Relaxed point defects in TaAl2VB8 (Pmma)

Each is one defect in a periodic cell, named by the atoms that it adds and removes. Nearby atoms may have rearranged, and its site needn't be the most stable one. Unless it was free, the lattice is the bulk crystal's, which may come from another functional.

One interstitial H atom (Al4B16HTa2V2, net moment 0.4 μB), relaxed in r2SCAN with the lattice free:
25
Lattice="-5.1692 0 -0.0042 -0.0049 0 -5.977 0 -6.6949 0" pbc="T T T"
B -2.168 -4.966 -5.249
B -0.436 -4.978 -5.24
Al -3.86 -3.35 -5.217
B -2.168 -1.735 -5.249
B -0.436 -1.723 -5.24
Ta -3.886 -0.003 -5.247
V -1.277 -3.35 -3.818
Al -1.303 -0.003 -3.757
B -4.754 -5.007 -3.739
B -3.027 -5.024 -3.746
B -4.754 -1.694 -3.739
B -3.027 -1.677 -3.746
B -2.173 -5.026 -2.281
B -0.436 -5.009 -2.273
H -2.198 -3.35 -2.306
B -2.173 -1.675 -2.281
B -0.436 -1.691 -2.273
Al -3.912 -0.003 -2.272
V -3.915 -3.35 -2.212
B -4.75 -4.962 -0.765
B -3.025 -4.969 -0.763
B -4.75 -1.739 -0.765
B -3.025 -1.732 -0.763
Ta -1.311 -0.003 -0.77
Al -1.224 -3.35 -0.637
